Relaxed structures from a DFT study of a Si vacancy near the interface of SiO2 on Si(111)

They can include metastable forms and reference structures, such as a clean host or a free molecule. Learned potentials proposed many of the starting structures, and made any amorphous part.

A periodic cell (H6O85Si181), relaxed in r2SCAN:
272
Lattice="11.5491 0 0 0 13.3358 0 -0.2515 0.7446 30.4363" pbc="T T T"
Si 9.537 3.617 0.51
Si 7.608 0.195 0.63
Si 11.423 0.269 0.69
Si 1.953 3.431 0.706
Si 0.022 6.882 0.714
Si 3.742 6.936 0.743
Si 9.576 10.237 0.669
Si 1.848 10.256 0.72
Si 5.6 10.312 0.697
Si 3.772 0.369 0.755
Si 5.666 3.584 0.793
Si 7.614 6.838 0.84
Si 7.645 2.455 1.367
Si 11.45 2.499 1.414
Si 7.582 9.146 1.356
Si 1.839 12.505 1.421
Si 1.889 5.698 1.465
Si 9.605 5.786 1.469
Si 3.745 9.145 1.543
Si 11.486 9.115 1.482
Si 5.669 12.509 1.488
Si 9.529 12.451 1.469
Si 5.65 5.802 1.561
Si 3.813 2.48 1.726
Si 7.644 2.451 3.765
Si 11.467 2.475 3.799
Si 1.866 5.75 3.834
Si 9.583 5.774 3.828
Si 7.612 9.127 3.758
Si 11.475 9.113 3.838
Si 1.843 12.474 3.802
Si 5.686 12.474 3.848
Si 9.541 12.452 3.825
Si 5.678 5.795 3.897
Si 3.769 9.13 3.884
Si 3.786 2.463 4.019
Si 1.819 1.341 4.646
Si 9.551 1.345 4.595
Si 7.635 4.672 4.59
Si 11.485 4.671 4.643
Si 1.845 7.985 4.623
Si 5.707 8.026 4.639
Si 9.533 8.009 4.596
Si 7.613 11.333 4.599
Si 11.472 11.346 4.606
Si 3.756 11.363 4.638
Si 5.738 1.344 4.658
Si 3.769 4.694 4.712
Si 1.831 1.331 7.009
Si 5.724 1.332 7.006
Si 9.551 1.336 6.961
Si 3.774 4.682 7.04
Si 7.637 4.673 6.954
Si 11.485 4.671 6.994
Si 1.857 7.988 6.985
Si 5.713 8.012 7
Si 9.549 7.998 6.973
Si 3.768 11.345 7.003
Si 7.628 11.319 6.963
Si 11.473 11.338 6.97
Si 9.551 3.559 7.748
Si 3.775 0.234 7.788
Si 7.638 0.2 7.753
Si 11.455 0.217 7.786
Si 1.846 3.558 7.794
Si 5.715 3.567 7.756
Si 3.786 6.899 7.804
Si 7.629 6.886 7.785
Si 11.478 6.893 7.783
Si 1.835 10.213 7.764
Si 5.701 10.232 7.784
Si 9.554 10.217 7.769
Si 1.854 3.559 10.145
Si 5.72 3.566 10.099
Si 9.55 3.556 10.098
Si 1.834 10.196 10.124
Si 5.709 10.218 10.147
Si 9.561 10.21 10.139
Si 7.63 13.523 10.099
Si 11.454 13.549 10.148
Si -0.053 6.886 10.153
Si 3.805 6.881 10.162
Si 7.635 6.883 10.157
Si 3.777 13.561 10.157
Si 7.626 2.414 10.834
Si -0.089 2.454 10.901
Si 3.799 2.476 10.901
Si 9.569 5.769 10.915
Si 3.769 9.106 10.906
Si 7.641 9.11 10.944
Si 1.835 12.418 10.894
Si 5.707 12.439 10.934
Si 9.529 12.428 10.941
Si 1.877 5.773 10.957
Si 5.72 5.754 10.973
Si -0.084 9.094 10.982
Si 7.636 2.398 13.16
Si 3.783 9.089 13.246
Si 1.823 12.396 13.242
Si -0.088 2.445 13.25
Si 3.817 2.499 13.251
Si 1.923 5.779 13.341
Si 9.581 5.753 13.271
Si 7.635 9.087 13.31
Si 5.709 12.434 13.299
Si 9.501 12.417 13.306
Si 5.742 5.745 13.355
Si -0.099 9.07 13.375
Si 1.881 1.329 13.85
Si 9.529 1.324 14.037
Si 5.709 1.351 14.027
Si 7.701 4.566 14.028
Si 3.767 11.307 14.018
Si -0.041 4.664 14.084
Si 1.881 8.001 14.122
Si 5.701 7.993 14.059
Si 11.415 11.325 14.09
Si 3.821 4.673 14.243
Si 9.513 7.92 14.174
Si 7.597 11.292 14.175
Si 1.872 1.326 16.133
Si 8.09 3.957 16.262
Si 5.633 1.344 16.38
Si 9.351 1.655 16.37
Si 0.27 4.866 16.399
Si 5.968 7.956 16.353
Si 3.752 11.304 16.353
Si 11.276 11.399 16.45
Si 1.985 8.062 16.485
Si 9.475 7.773 16.567
Si 7.549 11.295 16.585
Si 3.927 4.734 16.697
Si -0.109 0.443 17.044
Si 3.725 13.527 17.042
Si 1.745 10.356 17.105
Si 7.561 13.613 17.127
Si 1.931 3.406 17.206
Si 5.587 10.099 17.229
Si 5.956 3.513 17.272
Si 0.043 6.985 17.344
Si 4.04 7.097 17.344
Si 9.434 10.046 17.327
Si 8.483 5.82 17.66
H 3.689 13.56 18.523
O 0.405 0.544 18.619
O 7.123 6.112 18.595
O 9.53 5.059 18.741
O 1.698 10.498 18.737
O 7.41 0.491 18.759
O 1.598 2.983 18.778
O 6.262 3.676 18.913
O 5.322 9.902 18.873
O 4.224 7.492 18.969
O 9.51 9.83 18.971
Si 1.15 1.634 19.563
Si 6.631 5.038 19.745
Si 0.171 7.053 19.747
Si 4.607 8.815 19.861
H 1.143 6.01 20.14
O 8.028 11.652 20.056
Si 8.008 13.258 20.128
O 0.695 8.529 20.196
Si 1.714 9.794 20.18
O 9.494 0.5 20.337
O 2.439 0.993 20.298
Si 9.502 5.281 20.369
Si 8.948 10.369 20.389
O 10.264 6.736 20.489
O 3.23 9.363 20.515
O 0.081 1.963 20.718
O 7.934 4.998 20.736
O 5.322 5.364 20.652
O 5.582 8.566 21.151
O 8.055 9.289 21.19
O 1.24 10.912 21.244
O 10.306 4.29 21.344
O 10.171 10.768 21.339
Si 10.558 0.988 21.439
O 7.131 13.721 21.369
O 4.71 1.351 21.508
Si 3.115 1.415 21.699
Si -0.079 11.411 22.023
O 11.301 13.02 22.035
O 2.674 2.926 22.106
Si 6.717 9.25 22.102
Si 5.142 5.575 22.257
Si 6.003 0.904 22.356
O 9.89 1.958 22.561
O 1.293 6.913 22.644
O 6.296 10.739 22.585
O 6.546 6.229 22.689
O 3.858 6.489 22.672
Si 10.421 3.493 22.751
O 2.628 13.755 22.888
O 5.075 4.185 23.081
H 0.573 7.385 23.068
O 6.608 2.113 23.222
O 0.384 3.424 23.243
O 5.584 13.089 23.386
Si 1.957 3.396 23.49
O 7.008 8.519 23.54
O 0.023 10.874 23.532
Si 2.505 6.381 23.584
O 9.651 4.273 23.923
Si 6.035 11.64 23.899
O 2.409 4.834 23.998
Si 5.991 3.314 24.086
Si 6.922 6.987 24.051
Si 2.253 0.732 24.443
O 2.335 2.33 24.648
O 8.325 6.43 24.663
O 0.731 13.639 24.718
O 7.222 4.094 24.757
O 4.817 11.104 24.808
O 7.345 11.762 24.856
H 9.845 13.074 24.851
Si 8.619 4.854 24.998
O 2.395 7.151 25.016
Si 0.722 10.597 24.951
O 2.3 10.906 24.952
O 5.694 6.661 25.08
O 5.056 2.798 25.301
O 0.593 9.026 25.263
O 3.284 13.283 25.408
Si 3.539 11.693 25.602
Si 11.078 13.057 25.635
O -0.003 11.546 26.04
Si 1.477 7.948 26.082
Si 7.548 11.991 26.448
O 9.133 4.661 26.524
Si 5.674 6.244 26.653
O 7.543 13.561 26.816
Si 5.057 3.2 26.871
O 0.348 7.134 26.937
O 8.946 11.304 26.895
O 5.738 4.668 26.982
O 10.878 13.947 26.957
O 7.009 6.959 27.173
O 2.471 8.612 27.176
O 3.76 11.443 27.188
O 4.325 6.764 27.343
O 6.369 11.285 27.27
O 3.587 3.246 27.515
O 5.875 2.089 27.699
O 8.425 2.475 27.756
O 10.911 3.141 27.772
Si 9.409 3.737 27.834
O 10.626 9.364 27.778
Si 7.292 1.365 27.933
O 1.523 1.724 27.915
Si -0.079 1.642 28.036
O 9.462 7.037 28.048
Si 3.75 8.098 28.027
O 4.912 9.214 27.982
Si 5.025 10.825 27.996
Si 10.901 7.775 28.052
Si 9.298 10.255 28.072
O 8.053 9.216 28.188
Si 7.961 7.604 28.269
Si 2.666 2.59 28.659
O 9.22 4.461 29.282
O 7.334 0.743 29.423
O 11.034 1.079 29.484
O 1.985 3.784 29.545
O -0.003 7.591 29.514
O 3.347 7.76 29.541
O 9.445 11.066 29.457
O 5.065 11.312 29.525
O 3.502 1.544 29.586
H 5.249 4.346 29.747
O 7.292 7.22 29.671
H 1.627 10.941 29.664

A periodic cell (H6O85Si181, charge -2), relaxed in r2SCAN:
272
Lattice="11.5491 0 0 0 13.3358 0 -0.2515 0.7446 30.4363" pbc="T T T"
Si 9.557 3.626 0.534
Si 7.62 0.212 0.631
Si 11.449 0.289 0.646
Si 9.591 10.271 0.641
Si 1.974 3.468 0.721
Si 1.863 10.28 0.71
Si 5.605 10.346 0.663
Si 3.796 0.405 0.764
Si 5.684 3.612 0.811
Si 0.036 6.91 0.753
Si 3.772 6.94 0.766
Si 7.617 6.86 0.847
Si 7.593 9.18 1.326
Si 7.659 2.474 1.382
Si 11.475 2.512 1.411
Si 1.859 12.533 1.409
Si 1.906 5.726 1.496
Si 9.613 5.808 1.478
Si 3.764 9.166 1.525
Si 11.493 9.154 1.48
Si 5.684 12.533 1.492
Si 9.554 12.483 1.452
Si 5.672 5.82 1.606
Si 3.829 2.511 1.745
Si 7.626 9.172 3.736
Si 7.66 2.483 3.78
Si 11.486 2.501 3.8
Si 9.594 5.809 3.839
Si 11.484 9.159 3.832
Si 1.86 12.51 3.794
Si 5.704 12.509 3.85
Si 9.562 12.493 3.814
Si 1.886 5.78 3.859
Si 5.701 5.826 3.934
Si 3.788 9.163 3.87
Si 3.805 2.498 4.036
Si 9.57 1.38 4.607
Si 7.657 4.701 4.621
Si 11.498 4.698 4.649
Si 1.855 8.027 4.606
Si 5.73 8.07 4.637
Si 9.542 8.055 4.588
Si 3.773 11.397 4.631
Si 7.635 11.376 4.596
Si 11.489 11.389 4.607
Si 1.837 1.372 4.655
Si 5.757 1.377 4.672
Si 3.791 4.724 4.743
Si 1.85 1.37 7.017
Si 5.745 1.376 7.02
Si 9.573 1.381 6.977
Si -0.05 4.705 7.001
Si 7.66 4.71 6.988
Si 1.86 8.039 6.958
Si 5.739 8.063 6.997
Si 9.555 8.056 6.964
Si 3.787 11.392 6.994
Si 7.647 11.377 6.964
Si 11.489 11.39 6.972
Si 3.799 4.72 7.07
Si 3.796 0.275 7.796
Si 7.66 0.254 7.781
Si 11.474 0.262 7.807
Si 1.863 3.594 7.807
Si 5.742 3.6 7.802
Si 9.574 3.597 7.786
Si 7.654 6.934 7.798
Si 11.48 6.94 7.754
Si 3.793 6.963 7.763
Si 1.854 10.26 7.751
Si 5.722 10.285 7.78
Si 9.568 10.278 7.776
Si 7.656 0.262 10.136
Si 9.585 3.599 10.143
Si -0.059 6.94 10.114
Si 3.799 6.957 10.101
Si 1.854 10.261 10.105
Si 5.732 10.284 10.141
Si -0.07 0.268 10.171
Si 3.798 0.277 10.165
Si 1.873 3.598 10.156
Si 5.75 3.601 10.154
Si 7.667 6.932 10.173
Si 9.576 10.293 10.152
Si 3.811 2.515 10.944
Si 7.675 2.473 10.94
Si 1.877 5.841 10.885
Si 5.7 5.835 10.902
Si -0.066 9.149 10.936
Si 3.788 9.172 10.884
Si 7.66 9.173 10.938
Si 1.86 12.47 10.904
Si -0.055 2.494 10.957
Si 9.603 5.811 10.963
Si 5.732 12.5 10.95
Si 9.549 12.51 10.997
Si 1.899 5.844 13.231
Si 5.703 5.825 13.249
Si 3.789 9.176 13.227
Si 0.004 2.494 13.314
Si 3.805 2.539 13.299
Si 7.704 2.491 13.297
Si 9.641 5.781 13.336
Si -0.08 9.14 13.308
Si 7.67 9.176 13.304
Si 1.858 12.47 13.253
Si 5.733 12.513 13.32
Si 9.534 12.548 13.383
Si 1.915 1.339 14.027
Si 7.637 4.729 13.975
Si 1.885 8.055 14.05
Si 5.712 8.062 13.967
Si -0.099 11.376 14.048
Si 3.791 11.376 14.031
Si 5.741 1.43 14.054
Si 9.55 7.995 14.126
Si 9.638 1.453 14.227
Si 0.071 4.696 14.164
Si 3.776 4.773 14.152
Si 7.622 11.379 14.201
Si 1.898 1.494 16.32
Si 7.59 4.537 16.257
Si 5.736 8.072 16.287
Si 5.691 1.444 16.398
Si 1.894 8.109 16.412
Si 11.363 11.295 16.389
Si 3.764 11.385 16.376
Si 0.78 4.725 16.461
Si 9.497 7.841 16.502
Si 9.784 1.489 16.644
Si 3.412 4.824 16.551
Si 7.593 11.395 16.623
Si 3.775 13.608 17.047
Si 5.571 3.707 17.094
Si 7.439 6.689 17.085
Si 1.785 10.322 17.06
Si 0.134 13.488 17.098
Si 7.669 0.427 17.201
Si 0.037 6.907 17.192
Si 3.845 7.103 17.273
Si 9.489 10.076 17.255
Si 5.581 10.199 17.276
Si 10.952 3.33 17.796
H 3.865 13.526 18.526
O 5.944 3.943 18.71
O 6.905 6.489 18.675
O 1.612 10.383 18.696
O 7.394 0.492 18.835
O 9.943 4.192 18.772
O 0.468 13.46 18.764
O 0.49 2.746 18.905
O 4.065 7.498 18.909
O 9.543 9.823 18.909
O 5.248 9.884 18.902
Si 0.153 6.915 19.548
Si 0.95 1.395 19.639
Si 6.546 5.178 19.573
Si 4.474 8.782 19.838
H 1.188 5.938 19.969
O 2.522 1.347 20.066
Si 1.57 9.683 20.132
O 8.243 11.688 20.117
Si 9.564 4.898 20.173
O 10.252 6.387 20.184
O 0.587 8.385 20.163
Si 8.035 13.275 20.183
O 7.948 4.845 20.336
Si 8.919 10.243 20.328
O 9.43 0.702 20.454
O 3.1 9.322 20.517
O 5.343 5.422 20.659
O 7.827 9.218 20.926
O 0.273 1.403 21.109
O 5.406 8.505 21.169
O 1.036 10.815 21.176
O 10.134 4.08 21.449
O 7.093 13.586 21.43
O 4.728 1.375 21.462
Si 3.126 1.535 21.549
O 10.055 10.263 21.464
Si 10.47 0.779 21.682
Si 6.627 9.182 22.002
O 2.746 3.017 22.094
Si 11.275 11.103 22.067
O 10.785 12.633 22.216
Si 5.207 5.531 22.253
Si 5.951 0.837 22.355
O 6.29 10.677 22.549
O 1.397 6.798 22.641
O 6.654 6.11 22.678
O 2.583 13.795 22.668
O 9.962 1.819 22.827
O 3.949 6.435 22.779
Si 10.433 3.386 22.859
O 5.138 4.116 23.039
H 0.601 7.192 23.003
O 0.437 3.463 23.203
O 6.582 1.989 23.288
O 5.464 13.002 23.343
O 7.046 8.453 23.422
Si 2 3.383 23.485
Si 2.572 6.313 23.643
O 0.018 10.588 23.555
Si 6.007 11.58 23.853
Si 6.994 6.944 23.998
Si 6.015 3.261 24.081
O 9.749 4.183 24.078
O 2.478 4.773 24.104
Si 2.234 0.653 24.246
O 0.714 13.531 24.525
O 2.329 2.23 24.576
O 7.266 4.031 24.735
O 8.378 6.386 24.658
O 4.82 10.989 24.776
O 7.31 11.77 24.82
H 9.833 13.043 24.886
Si 8.641 4.812 25.034
O 5.769 6.661 25.05
Si 0.716 10.476 24.981
O 2.302 10.745 24.951
O 2.397 7.102 25.064
O 3.244 13.164 25.203
O 5.055 2.83 25.313
O 0.553 8.938 25.396
Si 3.528 11.605 25.526
Si 11.123 13.03 25.566
O 0.03 11.524 26.006
Si 1.479 7.864 26.152
Si 7.542 11.97 26.413
O 9.081 4.664 26.589
Si 5.737 6.268 26.625
O 7.554 13.534 26.817
Si 5.108 3.24 26.875
O 8.935 11.26 26.853
O 11.031 13.97 26.87
O 5.821 4.695 26.973
O 0.356 7.051 27.02
O 3.761 11.461 27.13
O 7.051 7.013 27.156
O 2.467 8.55 27.238
O 6.365 11.265 27.24
O 4.382 6.778 27.309
O 3.653 3.319 27.551
O 5.929 2.114 27.682
O 10.942 3.152 27.743
O 8.496 2.414 27.776
O 10.627 9.342 27.786
Si 7.319 1.345 27.932
O 1.589 1.788 27.911
Si 9.429 3.715 27.856
Si -0.011 1.662 27.993
Si 3.783 8.072 28.046
O 4.895 9.236 27.998
Si 5.009 10.846 27.97
O 9.467 7.032 28.127
Si 10.911 7.758 28.099
Si 9.31 10.256 28.067
O 8.066 9.226 28.247
Si 7.967 7.614 28.304
Si 2.716 2.653 28.676
O 9.242 4.429 29.304
O 7.324 0.734 29.424
O 11.083 1.079 29.432
O 9.476 11.112 29.424
O 5.049 11.366 29.49
O 3.546 1.598 29.597
O 2.02 3.84 29.556
O 0.024 7.619 29.554
O 3.425 7.689 29.557
O 7.253 7.214 29.679
H 1.634 10.967 29.653
H 5.267 4.39 29.765

A periodic cell (H6O85Si181, charge -1, net moment 1 μB), relaxed in r2SCAN:
272
Lattice="11.5491 0 0 0 13.3358 0 -0.2515 0.7446 30.4363" pbc="T T T"
Si 9.553 3.63 0.547
Si 7.613 0.211 0.633
Si 9.59 10.275 0.638
Si 11.446 0.295 0.657
Si 1.969 3.471 0.721
Si 0.031 6.913 0.748
Si 1.86 10.286 0.708
Si 5.601 10.349 0.661
Si 3.789 0.408 0.762
Si 5.682 3.616 0.809
Si 3.766 6.943 0.76
Si 7.613 6.863 0.843
Si 7.591 9.184 1.32
Si 7.654 2.474 1.382
Si 11.472 2.518 1.42
Si 1.856 12.536 1.413
Si 1.901 5.73 1.494
Si 9.609 5.814 1.48
Si 3.759 9.169 1.521
Si 11.491 9.157 1.476
Si 5.676 12.535 1.491
Si 9.55 12.487 1.452
Si 5.667 5.825 1.599
Si 3.827 2.515 1.741
Si 7.623 9.179 3.73
Si 7.656 2.488 3.78
Si 11.484 2.508 3.804
Si 9.591 5.817 3.839
Si 11.481 9.165 3.828
Si 1.857 12.516 3.795
Si 5.699 12.515 3.848
Si 9.558 12.499 3.813
Si 1.882 5.788 3.857
Si 5.697 5.833 3.928
Si 3.785 9.17 3.866
Si 3.802 2.504 4.033
Si 9.566 1.386 4.605
Si 7.653 4.708 4.616
Si 11.495 4.707 4.647
Si 1.852 8.036 4.604
Si 5.727 8.078 4.63
Si 9.538 8.064 4.583
Si 3.769 11.403 4.63
Si 7.63 11.382 4.592
Si 11.485 11.396 4.605
Si 1.835 1.379 4.654
Si 5.753 1.383 4.671
Si 3.787 4.732 4.738
Si 1.847 1.378 7.015
Si 5.742 1.383 7.018
Si 9.569 1.389 6.974
Si -0.052 4.715 6.998
Si 7.657 4.719 6.983
Si 1.859 8.051 6.957
Si 5.737 8.073 6.989
Si 9.553 8.068 6.958
Si 3.784 11.399 6.992
Si 7.644 11.386 6.96
Si 11.486 11.399 6.969
Si 3.796 4.729 7.065
Si 11.477 6.952 7.747
Si 3.793 0.284 7.793
Si 7.658 0.262 7.778
Si 11.471 0.271 7.803
Si 1.86 3.603 7.802
Si 5.739 3.609 7.795
Si 9.571 3.606 7.78
Si 7.65 6.945 7.788
Si 3.793 6.973 7.758
Si 1.851 10.273 7.751
Si 5.719 10.294 7.775
Si 9.564 10.288 7.772
Si 7.653 0.271 10.133
Si 5.75 3.612 10.146
Si 9.581 3.61 10.137
Si -0.064 6.952 10.105
Si 3.799 6.969 10.095
Si 1.849 10.271 10.107
Si 5.729 10.293 10.135
Si 9.572 10.302 10.146
Si -0.075 0.278 10.168
Si 3.797 0.287 10.163
Si 1.871 3.612 10.15
Si 7.662 6.945 10.161
Si -0.057 2.506 10.948
Si 3.809 2.527 10.932
Si 7.673 2.482 10.933
Si 5.7 5.846 10.893
Si 9.597 5.825 10.947
Si 1.874 5.856 10.87
Si -0.071 9.159 10.931
Si 3.785 9.184 10.88
Si 7.656 9.184 10.933
Si 1.857 12.485 10.903
Si 5.73 12.507 10.946
Si 9.546 12.517 10.994
Si 5.707 5.842 13.238
Si 1.897 5.861 13.213
Si 3.785 9.186 13.223
Si -0.019 2.52 13.307
Si 7.703 2.506 13.289
Si 3.828 2.568 13.288
Si 9.626 5.803 13.316
Si -0.082 9.15 13.302
Si 7.667 9.19 13.298
Si 1.857 12.478 13.256
Si 5.735 12.519 13.314
Si 9.53 12.555 13.38
Si 1.919 1.38 13.975
Si 5.745 1.433 14.046
Si 7.635 4.742 13.978
Si 1.883 8.067 14.046
Si 5.712 8.075 13.961
Si -0.102 11.385 14.047
Si 3.794 11.387 14.031
Si 0.056 4.728 14.133
Si 3.778 4.798 14.138
Si 9.545 8.01 14.119
Si 9.63 1.457 14.221
Si 7.621 11.386 14.204
Si 1.933 1.196 16.264
Si 7.611 4.534 16.261
Si 5.732 8.056 16.279
Si 5.727 1.459 16.387
Si 0.739 4.775 16.424
Si 1.897 8.11 16.408
Si 11.356 11.263 16.386
Si 3.769 11.361 16.376
Si 3.414 4.814 16.526
Si 9.487 7.838 16.494
Si 9.771 1.51 16.641
Si 7.594 11.39 16.627
Si 5.584 3.713 17.092
Si 7.44 6.683 17.092
Si 1.788 10.318 17.083
Si 0.061 13.444 17.146
Si 3.881 13.567 17.101
Si 7.678 0.421 17.215
Si 0.033 6.925 17.195
Si 3.842 7.093 17.272
Si 9.48 10.062 17.268
Si 5.592 10.179 17.283
Si 10.969 3.33 17.776
H 3.908 13.508 18.58
O 0.621 2.703 18.737
O 5.937 3.947 18.705
O 6.907 6.489 18.678
O 1.622 10.381 18.715
O 7.386 0.512 18.84
O 10.013 4.127 18.839
O 0.424 13.439 18.794
O 4.079 7.478 18.902
O 9.543 9.815 18.917
O 5.252 9.868 18.901
Si 0.949 1.398 19.619
Si 6.548 5.175 19.576
Si 0.155 6.905 19.553
Si 4.491 8.757 19.842
H 1.186 5.92 19.961
O 2.501 1.287 20.08
Si 1.585 9.664 20.148
O 8.178 11.669 20.065
Si 9.575 4.887 20.198
O 10.248 6.382 20.165
O 0.589 8.374 20.157
Si 8.005 13.259 20.188
O 7.959 4.824 20.311
Si 8.911 10.259 20.33
O 9.413 0.65 20.471
O 3.113 9.287 20.516
O 5.35 5.417 20.662
O 0.2 1.549 21.037
O 7.86 9.212 20.957
O 5.435 8.489 21.161
O 1.068 10.785 21.204
O 10.055 10.37 21.447
O 7.067 13.567 21.432
O 4.705 1.349 21.469
O 10.124 4.127 21.511
Si 3.105 1.511 21.563
Si 10.475 0.814 21.669
Si 6.642 9.171 22.015
O 2.729 3.001 22.081
Si 11.309 11.141 22.071
O 10.923 12.701 22.192
Si 5.21 5.526 22.259
Si 5.93 0.819 22.366
O 1.399 6.795 22.629
O 6.288 10.664 22.555
O 6.66 6.101 22.679
O 2.542 13.784 22.678
O 9.948 1.827 22.826
O 3.953 6.437 22.771
Si 10.434 3.39 22.899
O 5.135 4.108 23.036
H 0.605 7.185 23.001
O 0.441 3.444 23.226
O 6.562 1.974 23.29
O 5.446 12.981 23.347
O 7.05 8.441 23.433
Si 2.007 3.377 23.487
Si 2.575 6.313 23.635
O -0.007 10.619 23.565
Si 5.998 11.564 23.861
Si 6.995 6.93 24.006
Si 6.008 3.253 24.084
O 9.766 4.164 24.137
O 2.488 4.772 24.089
Si 2.232 0.652 24.267
O 2.358 2.231 24.576
O 0.713 13.553 24.571
O 7.267 4.019 24.725
O 8.378 6.373 24.667
O 4.813 10.969 24.781
O 7.302 11.767 24.823
O 2.29 10.753 24.943
H 9.835 13.039 24.89
O 5.765 6.643 25.048
Si 0.705 10.482 24.987
Si 8.633 4.803 25.058
O 2.389 7.102 25.054
O 3.254 13.159 25.205
O 5.051 2.832 25.32
O 0.547 8.94 25.382
Si 3.523 11.596 25.529
Si 11.114 13.03 25.591
O 0.027 11.524 26.023
Si 1.474 7.866 26.143
Si 7.535 11.97 26.417
O 9.046 4.664 26.617
Si 5.731 6.266 26.629
O 7.547 13.534 26.819
Si 5.105 3.241 26.882
O 8.93 11.261 26.854
O 11.002 13.965 26.895
O 5.823 4.694 26.98
O 0.351 7.055 27.014
O 3.751 11.451 27.131
O 7.038 7.026 27.154
O 2.465 8.553 27.226
O 6.358 11.265 27.242
O 4.373 6.775 27.307
O 3.649 3.323 27.554
O 5.924 2.114 27.688
O 10.931 3.157 27.749
O 8.491 2.406 27.808
O 10.624 9.344 27.784
Si 7.311 1.34 27.94
O 1.578 1.794 27.904
Si 9.417 3.713 27.876
Si -0.021 1.668 28.001
Si 3.775 8.072 28.041
O 4.891 9.232 28.002
Si 5.003 10.842 27.972
O 9.461 7.034 28.118
Si 10.905 7.76 28.093
Si 9.308 10.258 28.067
Si 7.962 7.617 28.301
O 8.064 9.23 28.256
Si 2.706 2.654 28.673
O 9.24 4.434 29.32
O 7.307 0.72 29.43
O 11.085 1.092 29.446
O 9.479 11.116 29.424
O 5.042 11.366 29.491
O 3.533 1.598 29.597
O 2.009 3.839 29.557
O 0.016 7.618 29.551
O 3.411 7.691 29.553
O 7.254 7.211 29.678
H 1.632 10.976 29.651
H 5.266 4.393 29.763
